Relaxed point defects in HfO2Se4W2 (P-3m1)

Each is one defect in a periodic cell, named by the atoms that it adds and removes. Nearby atoms may have rearranged, and its site needn't be the most stable one. Unless it was free, the lattice is the bulk crystal's, which may come from another functional.

Hf in place of one O atom (Hf10O17Se36W18, charge +4), loosely relaxed in r2SCAN+rVV10:
81
Lattice="9.8194 0 0 4.9097 8.5039 0 0 0 17.7529" pbc="T T T"
Hf 4.93 2.845 0.046
Hf 3.296 5.676 0.047
Hf 6.559 5.672 0.03
O 3.201 1.932 0.823
O 6.675 1.942 0.81
O 8.203 4.621 0.789
O 11.46 4.634 0.822
O 6.473 7.619 0.791
O 13.205 7.637 0.811
O 9.836 7.564 0.891
O 4.934 4.735 0.983
Hf 9.777 1.881 2.347
Se 1.68 0.91 3.993
Se 4.895 0.944 4.014
Se 8.097 0.897 4.024
Se 3.276 3.786 3.993
Se 6.521 3.784 3.989
Se 9.807 3.848 3.997
Se 4.896 6.598 3.987
Se 8.171 6.61 3.985
Se 11.444 6.607 4.009
W 3.264 1.911 5.68
W 6.514 1.91 5.687
W 9.797 1.88 5.683
W 4.894 4.719 5.671
W 8.131 4.722 5.677
W 11.47 4.714 5.682
W 6.517 7.522 5.675
W 9.797 7.545 5.675
W 13.09 7.522 5.686
Se 1.62 0.941 7.337
Se 8.172 0.941 7.348
Se 9.803 3.776 7.337
Se 4.892 0.948 7.356
Se 3.27 3.782 7.369
Se 6.53 3.783 7.371
Se 4.903 6.606 7.371
Se 8.163 6.607 7.358
Se 11.447 6.606 7.359
Se 3.273 1.885 10.512
Se 6.54 1.887 10.512
Se 9.818 1.889 10.508
Se 4.905 4.723 10.505
Se 8.182 4.725 10.513
Se 11.453 4.726 10.512
Se 6.546 7.558 10.513
Se 9.816 7.557 10.515
Se 13.088 7.556 10.511
W 4.915 0.945 12.185
W 8.184 0.946 12.176
W 1.641 0.951 12.178
W 3.277 3.782 12.177
W 6.545 3.787 12.177
W 9.826 3.783 12.178
W 4.914 6.613 12.176
W 8.186 6.616 12.185
W 11.457 6.621 12.184
Se 3.271 1.89 13.847
Se 6.547 1.892 13.845
Se 9.816 1.888 13.834
Se 4.906 4.723 13.844
Se 8.178 4.718 13.847
Se 11.456 4.722 13.847
Se 6.538 7.557 13.847
Se 13.095 7.557 13.844
Se 9.816 7.556 13.856
O 8.201 0.95 16.654
O 1.651 0.962 16.673
O 3.402 3.848 16.746
O 6.433 3.842 16.718
O 9.846 3.777 16.671
O 4.912 6.479 16.718
O 4.93 0.972 16.841
O 8.19 6.614 16.832
O 11.493 6.613 16.84
Hf 1.749 2.895 17.34
Hf 8.103 2.899 17.279
Hf 4.93 8.395 17.285
Hf 3.29 0.007 17.701
Hf 6.568 0.008 17.698
Hf 9.837 5.675 17.7

Hf in place of one O atom (Hf10O17Se36W18, charge +3, atomic moments summing to 0.7 μB), loosely relaxed in r2SCAN+rVV10:
81
Lattice="9.8194 0 0 4.9097 8.5039 0 0 0 17.7529" pbc="T T T"
Hf 6.598 5.666 0.03
Hf 4.971 2.848 0.06
Hf 3.335 5.679 0.071
O 3.237 1.933 0.821
O 6.737 1.952 0.796
O 8.248 4.598 0.761
O 11.488 4.635 0.818
O 6.514 7.607 0.779
O 13.251 7.652 0.819
O 9.873 7.561 0.89
O 4.979 4.738 1
Hf 9.644 1.928 2.316
Se 1.616 0.916 3.967
Se 4.855 0.942 3.996
Se 8.051 0.888 4.036
Se 3.239 3.784 3.968
Se 6.496 3.776 3.974
Se 9.779 3.839 4.013
Se 4.864 6.592 3.97
Se 8.137 6.602 3.969
Se 11.415 6.596 3.983
W 3.214 1.908 5.649
W 4.865 4.71 5.649
W 6.488 7.528 5.644
W 9.767 7.534 5.648
W 6.47 1.91 5.674
W 9.758 1.874 5.662
W 8.099 4.715 5.662
W 11.444 4.71 5.665
W 13.05 7.51 5.667
Se 1.585 0.936 7.314
Se 4.846 0.935 7.328
Se 8.13 0.933 7.33
Se 3.241 3.772 7.348
Se 9.775 3.77 7.322
Se 4.875 6.602 7.343
Se 8.13 6.611 7.332
Se 11.41 6.604 7.341
Se 6.496 3.781 7.358
Se 3.276 1.889 10.534
Se 6.54 1.89 10.533
Se 9.82 1.891 10.53
Se 4.909 4.725 10.528
Se 8.184 4.73 10.537
Se 11.454 4.728 10.534
Se 6.55 7.56 10.536
Se 9.816 7.559 10.54
Se 13.088 7.558 10.532
W 4.915 0.949 12.209
W 1.645 0.952 12.2
W 8.187 0.951 12.196
W 3.281 3.788 12.198
W 6.549 3.787 12.199
W 9.826 3.788 12.2
W 4.915 6.618 12.198
W 8.191 6.623 12.212
W 11.459 6.622 12.207
Se 3.272 1.896 13.871
Se 6.55 1.895 13.868
Se 9.818 1.89 13.857
Se 4.908 4.725 13.865
Se 8.181 4.719 13.873
Se 11.459 4.724 13.87
Se 6.538 7.561 13.872
Se 9.821 7.559 13.882
Se 13.098 7.559 13.866
O 8.228 0.93 16.634
O 9.895 3.789 16.645
O 1.694 0.962 16.673
O 6.449 3.846 16.713
O 4.942 6.472 16.731
O 3.447 3.858 16.766
O 8.229 6.615 16.829
O 11.541 6.617 16.849
O 4.971 0.977 16.852
Hf 8.145 2.895 17.203
Hf 1.785 2.897 17.336
Hf 4.972 8.397 17.279
Hf 3.325 0.008 17.708
Hf 6.61 0.012 17.702
Hf 9.876 5.675 17.687

Hf in place of one Se atom (Hf10O18Se35W18, charge +2), loosely relaxed in r2SCAN+rVV10:
81
Lattice="9.8194 0 0 4.9097 8.5039 0 0 0 17.7529" pbc="T T T"
Hf 9.806 5.653 0.048
Hf 13.076 5.653 0.049
Hf 11.441 8.487 0.044
Hf 14.709 8.489 0.029
Hf 4.915 2.831 0.269
Hf 8.17 2.815 0.252
Hf 6.528 5.657 0.254
O 11.433 4.698 0.937
O 9.781 7.548 0.925
O 13.068 7.539 0.959
O 6.535 1.804 1.113
O 9.926 1.83 1.092
O 4.838 4.748 1.114
O 8.226 4.744 1.092
O 6.567 7.682 1.096
O 3.079 1.754 1.207
Hf 2.262 1.133 3.172
Se 4.917 0.929 3.779
Se 8.229 0.931 3.815
Se 9.871 3.707 3.795
Se 3.241 3.754 3.786
Se 6.571 3.804 3.804
Se 11.443 6.61 3.84
Se 4.905 6.665 3.811
Se 8.133 6.744 3.776
W 9.907 1.766 5.475
W 6.546 1.914 5.481
W 4.915 4.717 5.472
W 8.191 4.748 5.452
W 11.467 4.687 5.492
W 9.797 7.6 5.498
W 13.099 7.566 5.489
W 6.465 7.696 5.491
W 3.302 1.895 5.575
Se 9.812 3.749 7.122
Se 6.582 3.812 7.129
Se 8.15 6.649 7.13
Se 11.439 6.608 7.145
Se 4.97 0.945 7.212
Se 1.673 0.974 7.242
Se 8.212 0.975 7.15
Se 3.29 3.832 7.202
Se 4.928 6.623 7.155
Se 3.268 1.885 10.503
Se 6.541 1.887 10.503
Se 9.809 1.886 10.502
Se 4.904 4.72 10.504
Se 8.175 4.719 10.501
Se 11.448 4.72 10.505
Se 6.538 7.551 10.502
Se 9.812 7.553 10.505
Se 13.084 7.553 10.504
W 1.635 0.945 12.172
W 4.911 0.947 12.176
W 8.181 0.945 12.176
W 3.274 3.78 12.176
W 6.546 3.78 12.178
W 9.816 3.78 12.176
W 4.908 6.613 12.176
W 8.181 6.612 12.176
W 11.455 6.614 12.18
Se 3.266 1.883 13.845
Se 9.811 1.884 13.843
Se 11.448 4.715 13.85
Se 6.538 7.553 13.843
Se 9.809 7.556 13.849
Se 13.088 7.556 13.849
Se 6.54 1.885 13.852
Se 4.902 4.72 13.853
Se 8.175 4.718 13.851
O 1.614 0.933 16.835
O 9.734 3.715 16.938
O 8.087 6.556 16.928
O 11.445 6.6 16.881
O 4.859 1.034 16.983
O 8.186 1.002 16.975
O 3.324 3.676 16.997
O 4.969 6.581 16.98
O 6.518 3.757 17.133
Hf 11.403 2.827 17.692
Hf 8.16 8.451 17.651

Hf in place of one Se atom (Hf10O18Se35W18, charge +4), loosely relaxed in r2SCAN+rVV10:
81
Lattice="9.8194 0 0 4.9097 8.5039 0 0 0 17.7529" pbc="T T T"
Hf 9.957 5.638 0.011
Hf 11.598 8.476 0.003
Hf 5.069 2.807 0.269
Hf 6.693 5.619 0.27
Hf 8.284 2.828 0.503
O 11.619 4.691 0.83
O 13.245 7.504 0.832
O 9.887 7.568 0.794
O 4.95 4.749 1.031
O 3.243 1.669 1.09
O 6.758 7.772 1.093
O 6.609 1.739 1.151
O 8.387 4.82 1.152
O 10.36 1.627 1.292
Hf 2.023 0.777 2.502
Se 4.738 0.926 3.792
Se 8.154 0.984 3.82
Se 3.096 3.737 3.789
Se 9.729 3.746 3.816
Se 6.442 3.811 3.774
Se 11.355 6.638 3.814
Se 4.845 6.737 3.789
Se 8.07 6.729 3.781
W 6.426 1.919 5.439
W 4.795 4.754 5.423
W 8.053 4.758 5.446
W 3.039 1.819 5.478
W 9.785 1.878 5.522
W 11.328 4.719 5.469
W 9.692 7.579 5.484
W 13.008 7.602 5.467
W 6.458 7.723 5.49
Se 4.782 0.997 7.129
Se 8.073 0.999 7.147
Se 3.181 3.775 7.109
Se 6.42 3.813 7.107
Se 8.038 6.647 7.146
Se 11.358 6.631 7.137
Se 4.836 6.651 7.122
Se 9.679 3.798 7.154
Se 1.525 0.984 7.269
Se 3.23 1.903 10.571
Se 6.498 1.899 10.568
Se 9.767 1.9 10.567
Se 4.86 4.734 10.572
Se 8.13 4.733 10.572
Se 11.406 4.741 10.581
Se 6.497 7.562 10.568
Se 9.776 7.565 10.585
Se 13.035 7.563 10.581
W 1.594 0.959 12.234
W 4.871 0.963 12.247
W 8.14 0.964 12.244
W 3.231 3.798 12.247
W 6.504 3.792 12.246
W 9.771 3.792 12.245
W 4.866 6.628 12.246
W 8.137 6.627 12.247
W 11.414 6.628 12.267
Se 3.222 1.896 13.906
Se 6.503 1.9 13.919
Se 9.774 1.896 13.91
Se 4.86 4.734 13.919
Se 8.13 4.729 13.918
Se 11.402 4.72 13.927
Se 6.498 7.57 13.907
Se 9.755 7.577 13.928
Se 13.054 7.577 13.925
O 1.747 0.928 16.741
O 11.567 6.6 16.823
O 5.063 1.061 16.879
O 3.492 3.616 16.932
O 8.197 6.498 16.88
O 5.198 6.577 16.93
O 8.379 1.112 17.097
O 9.813 3.596 17.094
O 6.747 3.715 17.249
Hf 8.376 8.442 17.348
Hf 1.773 2.818 17.602
Hf 5.036 8.465 17.603
Hf 3.411 5.639 17.654

Hf in place of one Se atom (Hf10O18Se35W18, charge +1, atomic moments summing to 0.8 μB), loosely relaxed in r2SCAN+rVV10:
81
Lattice="9.8194 0 0 4.9097 8.5039 0 0 0 17.7529" pbc="T T T"
Hf 9.733 5.598 0.009
Hf 13.005 5.597 0.033
Hf 11.369 8.432 0.028
Hf 8.098 2.757 0.185
Hf 6.455 5.602 0.173
Hf 4.837 2.77 0.257
O 11.36 4.653 0.921
O 9.725 7.482 0.914
O 13.006 7.488 0.93
O 9.805 1.778 1.032
O 8.142 4.683 1.027
O 6.465 7.57 1.025
O 6.478 1.755 1.077
O 4.78 4.701 1.074
O 3.026 1.711 1.18
Hf 2.201 1.083 3.364
Se 4.956 0.991 3.812
Se 8.293 0.984 3.824
Se 3.299 3.795 3.824
Se 6.611 3.842 3.812
Se 9.928 3.783 3.795
Se 4.972 6.706 3.827
Se 11.51 6.665 3.84
Se 8.213 6.774 3.778
W 9.984 1.863 5.465
W 6.609 1.957 5.494
W 4.973 4.766 5.493
W 8.242 4.786 5.457
W 11.517 4.758 5.503
W 9.872 7.632 5.506
W 13.152 7.609 5.496
W 6.573 7.699 5.505
W 3.359 1.952 5.615
Se 8.281 1.015 7.148
Se 9.871 3.809 7.129
Se 6.637 3.853 7.144
Se 8.237 6.675 7.143
Se 1.72 1.009 7.247
Se 5.038 0.981 7.225
Se 3.34 3.896 7.224
Se 4.972 6.671 7.171
Se 11.509 6.665 7.161
Se 3.283 1.9 10.516
Se 6.556 1.9 10.517
Se 9.825 1.898 10.516
Se 4.921 4.732 10.518
Se 8.191 4.732 10.517
Se 11.462 4.734 10.518
Se 6.554 7.566 10.516
Se 9.828 7.566 10.519
Se 13.098 7.566 10.518
W 1.65 0.958 12.185
W 4.924 0.959 12.189
W 8.195 0.958 12.191
W 3.288 3.793 12.189
W 6.561 3.792 12.192
W 9.832 3.792 12.19
W 4.923 6.626 12.19
W 8.195 6.626 12.19
W 11.469 6.627 12.193
Se 3.279 1.897 13.858
Se 6.552 1.898 13.865
Se 9.828 1.895 13.857
Se 4.918 4.73 13.864
Se 8.191 4.732 13.863
Se 11.464 4.729 13.862
Se 6.553 7.568 13.856
Se 9.823 7.568 13.861
Se 13.101 7.567 13.862
O 1.556 0.882 16.828
O 8.102 0.931 16.915
O 9.686 3.664 16.903
O 4.872 6.521 16.912
O 8.035 6.519 16.892
O 11.378 6.548 16.851
O 4.789 0.968 16.969
O 3.246 3.626 16.979
O 6.427 3.687 17.065
Hf 11.343 2.765 17.728
Hf 8.087 8.41 17.705
Hf 14.636 8.43 17.74

Hf in place of one Se atom (Hf10O18Se35W18, charge +3, atomic moments summing to 0.8 μB), loosely relaxed in r2SCAN+rVV10:
81
Lattice="9.8194 0 0 4.9097 8.5039 0 0 0 17.7529" pbc="T T T"
Hf 9.932 5.64 0.003
Hf 5.037 2.808 0.292
Hf 6.667 5.634 0.3
Hf 8.264 2.829 0.55
O 11.595 4.707 0.837
O 13.208 7.502 0.836
O 9.879 7.563 0.799
O 4.917 4.755 1.039
O 3.222 1.676 1.113
O 6.734 7.771 1.116
O 6.577 1.728 1.155
O 8.373 4.836 1.16
O 10.339 1.627 1.303
Hf 2.011 0.771 2.597
Se 6.458 3.807 3.748
Se 8.105 6.727 3.749
Se 4.777 0.908 3.76
Se 8.158 0.982 3.776
Se 3.115 3.71 3.77
Se 9.738 3.741 3.775
Se 11.377 6.63 3.78
Se 4.869 6.739 3.766
W 6.446 1.914 5.414
W 4.815 4.745 5.395
W 11.341 4.721 5.433
W 8.076 4.759 5.415
W 13.015 7.598 5.432
W 3.099 1.776 5.456
W 9.789 1.872 5.464
W 9.725 7.575 5.46
W 6.505 7.724 5.452
Se 4.821 0.987 7.116
Se 8.095 0.989 7.112
Se 3.193 3.772 7.075
Se 6.441 3.813 7.077
Se 9.707 3.795 7.111
Se 4.854 6.649 7.081
Se 8.067 6.642 7.117
Se 11.388 6.618 7.113
Se 1.541 0.984 7.225
Se 3.232 1.906 10.581
Se 6.501 1.902 10.581
Se 9.77 1.903 10.578
Se 4.861 4.737 10.584
Se 8.134 4.735 10.582
Se 11.409 4.742 10.594
Se 6.499 7.565 10.58
Se 9.779 7.568 10.593
Se 13.039 7.566 10.591
W 1.597 0.963 12.244
W 4.873 0.966 12.256
W 8.143 0.964 12.253
W 3.234 3.799 12.259
W 6.505 3.797 12.256
W 9.774 3.795 12.255
W 4.869 6.631 12.257
W 8.141 6.629 12.255
W 11.415 6.632 12.275
Se 3.225 1.897 13.918
Se 6.505 1.902 13.927
Se 9.775 1.898 13.92
Se 4.862 4.737 13.93
Se 8.134 4.733 13.927
Se 11.405 4.724 13.936
Se 6.503 7.574 13.916
Se 9.759 7.579 13.935
Se 13.054 7.578 13.933
O 1.723 0.932 16.757
O 11.545 6.6 16.813
O 5.026 1.064 16.89
O 3.463 3.615 16.948
O 8.168 6.51 16.896
O 5.179 6.588 16.95
O 8.363 1.123 17.121
O 9.788 3.591 17.121
O 6.725 3.719 17.288
Hf 8.341 8.452 17.397
Hf 1.747 2.813 17.652
Hf 3.389 5.642 17.651
Hf 5.019 8.478 17.652
Hf 11.574 8.481 17.746

W in place of one O atom (Hf9O17Se36W19, charge -2, atomic moments summing to 1.6 μB), loosely relaxed in r2SCAN+rVV10:
81
Lattice="9.8194 0 0 4.9097 8.5039 0 0 0 17.7529" pbc="T T T"
Hf 0.015 0.025 0.175
Hf 8.211 2.839 0.182
Hf 11.437 2.825 0.322
O 3.411 1.854 0.944
O 6.455 1.87 0.917
O 4.93 4.739 0.858
O 8.149 4.847 0.9
O 11.493 4.864 0.943
O 6.633 7.473 0.9
O 13.028 7.49 0.914
O 9.83 7.567 0.905
W 9.759 1.852 2.343
Se 1.704 0.934 3.803
Se 8.045 0.867 3.823
Se 9.838 3.831 3.806
Se 4.895 0.947 3.89
Se 3.276 3.78 3.863
Se 6.538 3.771 3.865
Se 4.899 6.611 3.866
Se 8.173 6.606 3.882
Se 11.445 6.6 3.886
W 9.82 1.884 5.516
W 4.905 4.72 5.546
W 3.263 1.913 5.559
W 6.512 1.896 5.569
W 8.155 4.698 5.551
W 11.472 4.699 5.556
W 6.516 7.547 5.551
W 9.802 7.547 5.551
W 13.08 7.522 5.567
Se 4.895 0.935 7.237
Se 1.617 0.951 7.2
Se 8.197 0.952 7.195
Se 3.285 3.785 7.24
Se 6.536 3.782 7.235
Se 9.814 3.757 7.195
Se 4.911 6.607 7.233
Se 8.17 6.605 7.216
Se 11.442 6.604 7.233
Se 3.272 1.89 10.533
Se 6.546 1.89 10.531
Se 9.82 1.89 10.531
Se 4.91 4.723 10.534
Se 8.184 4.723 10.534
Se 11.455 4.724 10.534
Se 6.547 7.561 10.532
Se 9.819 7.559 10.533
Se 13.094 7.56 10.529
W 4.916 0.949 12.205
W 1.639 0.952 12.206
W 8.191 0.952 12.205
W 3.277 3.783 12.207
W 6.554 3.783 12.206
W 9.826 3.781 12.207
W 4.915 6.621 12.205
W 8.191 6.62 12.206
W 11.462 6.62 12.205
Se 3.272 1.889 13.881
Se 6.548 1.888 13.879
Se 9.819 1.89 13.887
Se 4.91 4.724 13.874
Se 8.186 4.724 13.88
Se 11.455 4.724 13.882
Se 6.546 7.562 13.878
Se 9.821 7.559 13.877
Se 13.094 7.562 13.878
O 4.919 0.922 16.73
O 8.229 6.642 16.72
O 11.438 6.636 16.729
O 3.257 3.77 16.824
O 6.564 3.769 16.774
O 4.908 6.638 16.771
O 8.252 0.988 16.918
O 1.583 1.011 16.969
O 9.846 3.703 16.971
Hf 6.55 5.674 17.626
Hf 3.279 0.014 17.734
Hf 6.564 0.012 17.731
Hf 4.913 2.847 17.654
Hf 3.284 5.668 17.653
Hf 9.832 5.67 17.731

W in place of one O atom (Hf9O17Se36W19, charge -4), loosely relaxed in r2SCAN+rVV10:
81
Lattice="9.8194 0 0 4.9097 8.5039 0 0 0 17.7529" pbc="T T T"
Hf 9.814 0.036 0.323
Hf 8.213 2.809 0.322
Hf 11.413 2.807 0.312
O 4.905 4.72 0.822
O 3.411 1.857 0.898
O 6.394 1.856 0.902
O 8.13 4.857 0.897
O 11.497 4.856 0.897
O 6.637 7.443 0.899
O 12.988 7.442 0.903
O 9.811 7.552 0.893
W 9.817 1.889 2.374
Se 1.734 0.918 3.767
Se 8.085 0.894 3.75
Se 9.835 3.871 3.774
Se 4.914 0.964 3.91
Se 3.283 3.786 3.868
Se 6.555 3.779 3.87
Se 4.914 6.63 3.871
Se 8.181 6.613 3.902
Se 11.471 6.611 3.909
W 9.812 1.881 5.494
W 3.269 1.93 5.576
W 6.541 1.924 5.582
W 4.917 4.732 5.558
W 8.154 4.705 5.575
W 11.487 4.698 5.574
W 6.52 7.545 5.577
W 13.117 7.538 5.582
W 9.812 7.554 5.559
Se 4.908 0.942 7.24
Se 1.612 0.965 7.201
Se 8.212 0.964 7.205
Se 9.821 3.749 7.196
Se 8.188 6.616 7.238
Se 11.451 6.613 7.239
Se 3.296 3.794 7.255
Se 6.54 3.787 7.253
Se 4.914 6.612 7.252
Se 3.274 1.892 10.531
Se 6.546 1.893 10.531
Se 9.816 1.888 10.518
Se 4.912 4.725 10.531
Se 8.191 4.722 10.535
Se 11.454 4.725 10.533
Se 6.545 7.569 10.532
Se 9.821 7.56 10.529
Se 13.097 7.561 10.528
W 4.917 0.942 12.207
W 1.626 0.965 12.21
W 8.198 0.956 12.209
W 3.28 3.787 12.207
W 6.554 3.788 12.208
W 9.829 3.759 12.212
W 4.917 6.618 12.207
W 8.194 6.624 12.208
W 11.459 6.624 12.207
Se 3.275 1.891 13.882
Se 6.547 1.891 13.882
Se 9.816 1.887 13.911
Se 4.912 4.725 13.878
Se 8.192 4.724 13.882
Se 11.453 4.726 13.884
Se 6.547 7.568 13.88
Se 9.822 7.559 13.882
Se 13.096 7.562 13.882
O 4.905 0.895 16.69
O 3.263 3.772 16.74
O 6.547 3.769 16.741
O 4.902 6.618 16.742
O 8.216 6.632 16.691
O 11.413 6.633 16.691
O 1.555 0.984 16.983
O 8.253 0.984 16.992
O 9.814 3.687 16.98
Hf 4.904 2.841 17.592
Hf 3.277 5.659 17.592
Hf 6.53 5.658 17.589
Hf 3.253 0.005 17.725
Hf 6.554 0.003 17.736
Hf 9.815 5.647 17.721

W in place of one O atom (Hf9O17Se36W19, charge -1, atomic moments summing to 2.5 μB), loosely relaxed in r2SCAN+rVV10:
81
Lattice="9.8194 0 0 4.9097 8.5039 0 0 0 17.7529" pbc="T T T"
Hf 9.827 0.016 0.161
Hf 8.198 2.839 0.16
Hf 11.454 2.837 0.151
O 3.37 1.871 0.925
O 6.455 1.87 0.931
O 4.919 4.733 0.867
O 8.156 4.832 0.914
O 11.487 4.824 0.921
O 6.624 7.486 0.915
O 13.026 7.491 0.928
O 9.823 7.563 0.914
W 9.831 1.898 2.316
Se 1.697 0.903 3.863
Se 4.9 0.941 3.884
Se 8.103 0.897 3.857
Se 3.276 3.779 3.875
Se 6.536 3.776 3.874
Se 9.816 3.848 3.863
Se 4.905 6.606 3.875
Se 8.18 6.609 3.876
Se 11.447 6.606 3.883
W 9.804 1.877 5.548
W 3.27 1.898 5.561
W 6.521 1.894 5.56
W 4.902 4.717 5.553
W 8.154 4.722 5.559
W 11.464 4.713 5.561
W 6.535 7.53 5.561
W 9.803 7.547 5.553
W 13.085 7.53 5.56
Se 1.621 0.943 7.211
Se 4.901 0.937 7.235
Se 8.18 0.942 7.212
Se 3.279 3.78 7.24
Se 6.535 3.774 7.236
Se 9.81 3.766 7.208
Se 4.901 6.606 7.235
Se 8.177 6.607 7.237
Se 11.445 6.608 7.234
Se 3.273 1.89 10.528
Se 6.547 1.89 10.526
Se 9.82 1.888 10.524
Se 4.911 4.723 10.53
Se 8.184 4.723 10.529
Se 11.456 4.723 10.529
Se 6.545 7.56 10.525
Se 9.82 7.558 10.527
Se 13.094 7.56 10.525
W 4.916 0.949 12.2
W 1.64 0.951 12.2
W 8.191 0.951 12.2
W 3.278 3.783 12.202
W 6.555 3.783 12.202
W 9.826 3.781 12.201
W 4.916 6.621 12.2
W 8.189 6.619 12.199
W 11.463 6.62 12.2
Se 3.273 1.888 13.874
Se 6.548 1.888 13.874
Se 9.82 1.889 13.879
Se 4.911 4.724 13.87
Se 8.186 4.724 13.874
Se 11.454 4.724 13.874
Se 6.548 7.561 13.873
Se 9.82 7.558 13.87
Se 13.093 7.561 13.874
O 8.218 6.638 16.74
O 11.437 6.636 16.749
O 4.917 0.924 16.751
O 3.262 3.773 16.802
O 6.569 3.766 16.799
O 4.909 6.644 16.798
O 1.579 0.985 16.924
O 8.251 0.987 16.931
O 9.823 3.714 16.922
Hf 3.276 0.007 17.73
Hf 6.557 0.009 17.743
Hf 4.916 2.842 17.667
Hf 3.281 5.675 17.663
Hf 6.549 5.674 17.653
Hf 9.825 5.674 17.728

W in place of one O atom (Hf9O17Se36W19, charge -3, atomic moments summing to 0.8 μB), loosely relaxed in r2SCAN+rVV10:
81
Lattice="9.8194 0 0 4.9097 8.5039 0 0 0 17.7529" pbc="T T T"
Hf 9.817 0.03 0.204
Hf 8.212 2.809 0.315
Hf 11.418 2.809 0.307
O 4.908 4.724 0.84
O 3.401 1.854 0.911
O 6.404 1.855 0.915
O 8.133 4.848 0.915
O 11.496 4.848 0.92
O 6.618 7.457 0.889
O 13.016 7.464 0.9
O 9.813 7.554 0.903
W 9.812 1.839 2.354
Se 1.76 0.929 3.777
Se 8.038 0.913 3.779
Se 9.84 3.833 3.79
Se 4.903 0.958 3.895
Se 3.291 3.788 3.865
Se 6.543 3.784 3.864
Se 4.909 6.627 3.866
Se 8.184 6.613 3.886
Se 11.462 6.609 3.894
W 9.818 1.876 5.492
W 3.275 1.923 5.571
W 6.52 1.914 5.569
W 4.915 4.735 5.553
W 8.162 4.702 5.551
W 11.489 4.698 5.561
W 13.101 7.547 5.57
W 6.53 7.555 5.561
W 9.812 7.556 5.551
Se 4.906 0.942 7.243
Se 1.614 0.965 7.2
Se 8.206 0.969 7.197
Se 9.822 3.75 7.186
Se 3.296 3.796 7.249
Se 6.545 3.793 7.239
Se 4.912 6.622 7.239
Se 8.182 6.61 7.221
Se 11.455 6.612 7.227
Se 3.276 1.893 10.536
Se 6.548 1.893 10.535
Se 9.82 1.892 10.532
Se 4.913 4.726 10.538
Se 8.188 4.723 10.538
Se 11.456 4.725 10.537
Se 6.549 7.567 10.537
Se 9.821 7.56 10.535
Se 13.094 7.563 10.535
W 4.917 0.947 12.212
W 1.636 0.96 12.214
W 8.194 0.956 12.213
W 3.28 3.787 12.212
W 6.555 3.786 12.213
W 9.827 3.776 12.215
W 4.918 6.622 12.212
W 8.193 6.621 12.213
W 11.461 6.623 12.212
Se 3.276 1.892 13.888
Se 6.547 1.892 13.888
Se 9.819 1.891 13.905
Se 4.912 4.726 13.882
Se 8.188 4.724 13.889
Se 11.455 4.726 13.889
Se 6.549 7.566 13.885
Se 9.821 7.56 13.886
Se 13.094 7.563 13.886
O 4.906 0.898 16.706
O 4.902 6.615 16.742
O 8.219 6.627 16.709
O 11.417 6.629 16.714
O 3.262 3.774 16.762
O 6.545 3.768 16.758
O 1.572 0.99 16.949
O 8.236 0.992 16.954
O 9.817 3.689 16.991
Hf 4.905 2.842 17.611
Hf 3.276 5.656 17.617
Hf 6.535 5.653 17.606
Hf 3.26 0.002 17.73
Hf 6.551 0.004 17.738
Hf 9.816 5.648 17.734

W in place of one Se atom (Hf9O18Se35W19, charge -2), loosely relaxed in r2SCAN+rVV10:
81
Lattice="9.8194 0 0 4.9097 8.5039 0 0 0 17.7529" pbc="T T T"
Hf 4.904 2.827 0.022
Hf 11.451 2.827 0.04
Hf 13.087 5.661 0.034
Hf 8.177 8.497 0.039
Hf 11.45 8.497 0.033
Hf 14.721 8.495 0.003
Hf 9.814 5.662 0.059
O 3.273 1.885 0.941
O 6.548 1.892 0.925
O 9.797 1.88 0.916
O 4.918 4.721 0.922
O 8.151 4.705 0.91
O 11.458 4.716 0.95
O 6.531 7.536 0.912
O 9.816 7.559 0.949
O 13.095 7.556 0.936
Se 9.857 3.885 3.797
Se 8.314 6.571 3.793
Se 1.579 0.892 3.94
Se 6.519 3.748 3.943
Se 4.876 0.948 3.997
Se 8.164 0.927 3.953
Se 3.271 3.723 3.996
Se 4.891 6.582 3.952
Se 11.52 6.641 3.963
W 9.749 2.091 5.528
W 6.695 7.354 5.53
W 6.548 1.877 5.63
W 4.912 4.706 5.626
W 8.214 4.73 5.563
W 11.426 4.739 5.61
W 9.828 7.51 5.612
W 3.142 1.798 5.678
W 13.1 7.549 5.688
W 1.016 0.569 6.992
Se 4.843 0.908 7.301
Se 3.218 3.718 7.298
Se 6.566 3.779 7.277
Se 9.822 3.83 7.301
Se 8.237 6.575 7.3
Se 11.463 6.608 7.315
Se 8.204 0.965 7.384
Se 4.944 6.6 7.38
Se 3.292 1.921 10.5
Se 6.567 1.925 10.5
Se 9.858 1.902 10.472
Se 4.941 4.753 10.5
Se 8.212 4.76 10.525
Se 11.481 4.758 10.494
Se 6.563 7.613 10.466
Se 9.849 7.591 10.495
Se 13.116 7.592 10.499
W 1.646 0.962 12.174
W 4.948 0.969 12.173
W 8.221 0.995 12.169
W 3.298 3.834 12.173
W 6.569 3.81 12.177
W 9.875 3.789 12.178
W 11.477 6.642 12.174
W 4.958 6.656 12.167
W 8.2 6.687 12.179
Se 3.298 1.924 13.839
Se 6.569 1.92 13.848
Se 4.937 4.759 13.844
Se 8.217 4.761 13.832
Se 13.119 7.593 13.831
Se 9.847 1.91 13.862
Se 11.482 4.758 13.853
Se 6.563 7.595 13.865
Se 9.849 7.591 13.852
O 8.168 0.928 16.83
O 6.53 3.764 16.813
O 4.889 6.606 16.827
O 8.196 6.613 16.849
O 1.639 0.943 16.854
O 4.904 0.934 16.855
O 3.263 3.775 16.855
O 9.826 3.785 16.853
O 11.445 6.604 16.867
Hf 8.175 2.826 17.737
Hf 6.538 5.661 17.728
